Relaxed structures from a DFT study of MoOI4 adsorbed on Mo/Si-terminated tetragonal MoSi2(110)

They can include metastable forms and reference structures, such as a clean host or a free molecule. Learned potentials proposed many of the starting structures, and made any amorphous part.

A slab (I4Mo29OSi56), relaxed in rev-vdW-DF2 with the first 42 atoms held:
90
Lattice="12.0174 0 0 -6.0044 10.4182 0 0 0 25" pbc="T T F"
Si 10.746 0.245 6
Mo 8.155 0.744 6
Si 5.564 1.243 6
Si 3.021 1.733 6
Mo 0.43 2.232 6
Si 9.857 2.732 6
Si 7.314 3.222 6
Mo 4.723 3.721 6
Si 2.132 4.22 6
Si -0.411 4.71 6
Mo -3.002 5.209 6
Si 6.424 5.708 6
Si 3.881 6.198 6
Mo 1.29 6.697 6
Si -1.301 7.197 6
Si -3.844 7.686 6
Mo 5.583 8.186 6
Si 2.992 8.685 6
Si 0.449 9.175 6
Mo -2.142 9.674 6
Si -4.733 10.173 6
Mo 0 0 8.274
Si 9.426 0.499 8.274
Si 6.884 0.989 8.274
Mo 4.293 1.488 8.274
Si 1.702 1.988 8.274
Si -0.841 2.477 8.274
Mo 8.585 2.977 8.274
Si 5.994 3.476 8.274
Si 3.451 3.966 8.274
Mo 0.86 4.465 8.274
Si -1.731 4.964 8.274
Si 7.744 5.454 8.274
Mo 5.153 5.953 8.274
Si 2.562 6.452 8.274
Si 0.019 6.942 8.274
Mo -2.572 7.441 8.274
Si 6.854 7.941 8.274
Si 4.312 8.431 8.274
Mo 1.721 8.93 8.274
Si -0.871 9.429 8.274
Si -3.413 9.919 8.274
Mo 8.15 0.732 10.522
Mo 0.431 2.236 10.515
Mo 4.728 3.733 10.524
Mo -3.001 5.222 10.525
Mo 5.584 8.177 10.521
Mo -2.147 9.665 10.518
Si 10.739 0.248 10.563
Si 5.57 1.249 10.565
Si 3.02 1.731 10.558
Si 9.858 2.732 10.556
Si 7.313 3.224 10.565
Si 2.129 4.213 10.581
Si -0.411 4.703 10.584
Si 6.44 5.706 10.574
Si 3.893 6.199 10.562
Mo 1.291 6.701 10.559
Si -1.31 7.199 10.559
Si -3.858 7.693 10.572
Si 2.994 8.689 10.567
Si 0.448 9.18 10.562
Si -4.731 10.173 10.563
Mo -0.001 0.007 12.702
Mo 4.292 1.487 12.703
Mo 8.588 2.979 12.702
Si 9.377 0.525 12.841
Si 6.923 1.004 12.839
Si 1.681 1.946 12.807
Si -0.828 2.432 12.801
Si 5.976 3.486 12.841
Si 3.48 3.922 12.804
Mo 0.861 4.466 12.826
Si -1.782 4.937 12.812
Mo 5.123 5.966 12.76
Si 2.591 6.4 12.81
Si -0.028 6.905 12.812
Mo -2.537 7.446 12.754
Si 4.374 8.47 12.788
Si -0.903 9.48 12.776
Si -3.4 9.921 12.845
Si 7.762 5.46 12.858
Si 6.849 7.949 12.859
Mo 1.714 8.899 12.856
O 1.696 8.746 14.862
Mo 1.338 6.936 14.976
I 4.108 6.285 15.473
I -1.478 7.388 15.469
I 0.784 4.168 15.591
I 1.404 7.289 17.76

A slab (I4Mo29OSi56), relaxed in rev-vdW-DF2 with the first 42 atoms held:
90
Lattice="12.0174 0 0 -6.0044 10.4182 0 0 0 25" pbc="T T F"
Si 10.746 0.245 6
Mo 8.155 0.744 6
Si 5.564 1.243 6
Si 3.021 1.733 6
Mo 0.43 2.232 6
Si 9.857 2.732 6
Si 7.314 3.222 6
Mo 4.723 3.721 6
Si 2.132 4.22 6
Si -0.411 4.71 6
Mo -3.002 5.209 6
Si 6.424 5.708 6
Si 3.881 6.198 6
Mo 1.29 6.697 6
Si -1.301 7.197 6
Si -3.844 7.686 6
Mo 5.583 8.186 6
Si 2.992 8.685 6
Si 0.449 9.175 6
Mo -2.142 9.674 6
Si -4.733 10.173 6
Mo 0 0 8.274
Si 9.426 0.499 8.274
Si 6.884 0.989 8.274
Mo 4.293 1.488 8.274
Si 1.702 1.988 8.274
Si -0.841 2.477 8.274
Mo 8.585 2.977 8.274
Si 5.994 3.476 8.274
Si 3.451 3.966 8.274
Mo 0.86 4.465 8.274
Si -1.731 4.964 8.274
Si 7.744 5.454 8.274
Mo 5.153 5.953 8.274
Si 2.562 6.452 8.274
Si 0.019 6.942 8.274
Mo -2.572 7.441 8.274
Si 6.854 7.941 8.274
Si 4.312 8.431 8.274
Mo 1.721 8.93 8.274
Si -0.871 9.429 8.274
Si -3.413 9.919 8.274
Mo 8.149 0.745 10.501
Mo 0.421 2.237 10.505
Mo 4.721 3.709 10.53
Mo -2.991 5.222 10.52
Mo 1.295 6.702 10.518
Si -3.827 7.689 10.542
Mo -2.14 9.661 10.539
Si 10.735 0.252 10.554
Si 5.574 1.24 10.567
Si 3.025 1.739 10.563
Si 9.863 2.738 10.562
Si 7.31 3.216 10.564
Si 2.135 4.224 10.564
Si -0.41 4.715 10.559
Si 6.423 5.678 10.564
Si 3.87 6.204 10.572
Si -1.291 7.199 10.587
Mo 5.581 8.199 10.571
Si 3.002 8.694 10.571
Si 0.459 9.172 10.563
Si -4.739 10.184 10.567
Mo 8.595 2.976 12.7
Mo 0.854 4.463 12.709
Mo 5.157 5.896 12.74
Si 6.926 7.69 12.692
Mo 1.755 8.946 12.716
Mo 0.031 0.053 12.774
Si 9.391 0.522 12.763
Si 6.897 1.002 12.828
Mo 4.257 1.459 12.752
Si 1.662 2.019 12.774
Si -0.832 2.486 12.84
Si 3.466 3.939 12.83
Si -1.727 4.958 12.812
Si 7.791 5.347 12.831
Si 2.547 6.435 12.835
Si 0.063 6.938 12.83
Mo -2.578 7.449 12.822
Si -0.827 9.418 12.805
Si -3.442 9.987 12.794
Si 5.953 3.442 12.859
Si 4.266 8.351 13.019
O 5.171 9.241 14.214
Mo -4.763 9.002 14.756
I 3.181 0.833 15.378
I 5.939 6.447 15.427
I -2.454 7.577 15.611
I 6.366 9.732 17.235

A slab (I4Mo29OSi56), relaxed in rev-vdW-DF2 with the first 42 atoms held:
90
Lattice="12.0174 0 0 -6.0044 10.4182 0 0 0 25" pbc="T T F"
Si 10.746 0.245 6
Mo 8.155 0.744 6
Si 5.564 1.243 6
Si 3.021 1.733 6
Mo 0.43 2.232 6
Si 9.857 2.732 6
Si 7.314 3.222 6
Mo 4.723 3.721 6
Si 2.132 4.22 6
Si -0.411 4.71 6
Mo -3.002 5.209 6
Si 6.424 5.708 6
Si 3.881 6.198 6
Mo 1.29 6.697 6
Si -1.301 7.197 6
Si -3.844 7.686 6
Mo 5.583 8.186 6
Si 2.992 8.685 6
Si 0.449 9.175 6
Mo -2.142 9.674 6
Si -4.733 10.173 6
Mo 0 0 8.274
Si 9.426 0.499 8.274
Si 6.884 0.989 8.274
Mo 4.293 1.488 8.274
Si 1.702 1.988 8.274
Si -0.841 2.477 8.274
Mo 8.585 2.977 8.274
Si 5.994 3.476 8.274
Si 3.451 3.966 8.274
Mo 0.86 4.465 8.274
Si -1.731 4.964 8.274
Si 7.744 5.454 8.274
Mo 5.153 5.953 8.274
Si 2.562 6.452 8.274
Si 0.019 6.942 8.274
Mo -2.572 7.441 8.274
Si 6.854 7.941 8.274
Si 4.312 8.431 8.274
Mo 1.721 8.93 8.274
Si -0.871 9.429 8.274
Si -3.413 9.919 8.274
Mo 8.156 0.744 10.52
Mo 0.428 2.231 10.522
Mo 4.726 3.742 10.528
Si -0.404 4.707 10.55
Mo -3.003 5.222 10.543
Mo 1.29 6.699 10.513
Mo 5.58 8.175 10.537
Mo -2.139 9.653 10.524
Si 10.734 0.25 10.568
Si 5.563 1.242 10.56
Si 3.023 1.736 10.559
Si 9.865 2.726 10.573
Si 7.312 3.209 10.571
Si 2.137 4.221 10.56
Si 6.42 5.712 10.558
Si 3.879 6.206 10.584
Si -1.293 7.192 10.577
Si -3.843 7.684 10.57
Si 2.985 8.687 10.557
Si 0.443 9.18 10.569
Si -4.733 10.183 10.568
Mo 4.292 1.493 12.704
Mo 8.585 2.976 12.749
Mo 0.865 4.472 12.704
Mo 1.714 8.925 12.712
Mo -5.996 10.407 12.748
Si 9.403 0.498 12.836
Si 6.913 0.975 12.829
Si 1.671 2.003 12.835
Si -0.811 2.47 12.843
Si 5.949 3.427 12.822
Si 3.459 3.945 12.816
Si -1.668 4.946 12.772
Si 7.665 5.353 12.784
Mo 5.158 5.957 12.826
Si 2.516 6.449 12.824
Si 0.041 6.961 12.823
Mo -2.61 7.439 12.84
Si 6.845 8.001 12.786
Si 4.27 8.432 12.8
Si -0.904 9.435 12.848
Si -3.373 9.977 12.798
O -2.769 7.36 14.848
Mo 7.503 6.756 14.924
I 8.381 4.062 15.427
I 6.536 9.434 15.436
I 4.852 5.872 15.593
I 7.853 6.873 17.711

A slab (I4Mo29OSi56, net moment 0.9 μB), relaxed in rev-vdW-DF2 with the first 42 atoms held:
90
Lattice="12.0174 0 0 -6.0044 10.4182 0 0 0 25" pbc="T T F"
Si 10.746 0.245 6
Mo 8.155 0.744 6
Si 5.564 1.243 6
Si 3.021 1.733 6
Mo 0.43 2.232 6
Si 9.857 2.732 6
Si 7.314 3.222 6
Mo 4.723 3.721 6
Si 2.132 4.22 6
Si -0.411 4.71 6
Mo -3.002 5.209 6
Si 6.424 5.708 6
Si 3.881 6.198 6
Mo 1.29 6.697 6
Si -1.301 7.197 6
Si -3.844 7.686 6
Mo 5.583 8.186 6
Si 2.992 8.685 6
Si 0.449 9.175 6
Mo -2.142 9.674 6
Si -4.733 10.173 6
Mo 0 0 8.274
Si 9.426 0.499 8.274
Si 6.884 0.989 8.274
Mo 4.293 1.488 8.274
Si 1.702 1.988 8.274
Si -0.841 2.477 8.274
Mo 8.585 2.977 8.274
Si 5.994 3.476 8.274
Si 3.451 3.966 8.274
Mo 0.86 4.465 8.274
Si -1.731 4.964 8.274
Si 7.744 5.454 8.274
Mo 5.153 5.953 8.274
Si 2.562 6.452 8.274
Si 0.019 6.942 8.274
Mo -2.572 7.441 8.274
Si 6.854 7.941 8.274
Si 4.312 8.431 8.274
Mo 1.721 8.93 8.274
Si -0.871 9.429 8.274
Si -3.413 9.919 8.274
Mo 8.159 0.746 10.505
Mo 0.431 2.238 10.538
Mo 4.722 3.715 10.537
Mo 9.011 5.207 10.505
Mo 1.287 6.686 10.514
Mo 5.583 8.186 10.536
Mo -2.138 9.686 10.514
Si 10.74 0.242 10.571
Si 5.564 1.249 10.573
Si 3.011 1.739 10.58
Si 9.855 2.734 10.554
Si 7.316 3.22 10.553
Si 2.142 4.215 10.58
Si -0.411 4.705 10.574
Si 6.431 5.711 10.571
Si 3.881 6.201 10.58
Si -1.3 7.197 10.556
Si -3.846 7.688 10.567
Si 2.995 8.683 10.567
Si 0.449 9.175 10.556
Si -4.733 10.171 10.58
Mo 8.585 2.977 12.709
Mo -2.559 7.447 12.708
Mo 1.708 8.925 12.708
Si 9.402 0.489 12.815
Si 6.926 0.98 12.81
Mo 4.297 1.499 12.792
Si -0.869 2.488 12.784
Si 6.023 3.466 12.783
Mo 0.856 4.456 12.792
Si -1.773 4.974 12.809
Si 7.769 5.465 12.815
Mo 5.141 5.958 12.769
Si 2.53 6.498 12.806
Si 0.031 6.952 12.798
Si 6.823 7.939 12.849
Si 4.344 8.433 12.849
Si -0.882 9.421 12.798
Si -3.381 9.874 12.806
Mo -5.992 10.414 12.77
Si 1.7 1.949 12.87
Si 3.454 4.007 12.871
Mo 2.576 2.979 15.231
I 0.679 0.664 15.493
I 4.762 1.201 15.535
I 0.39 4.762 15.535
I 4.472 5.293 15.49
O 2.576 2.981 16.958
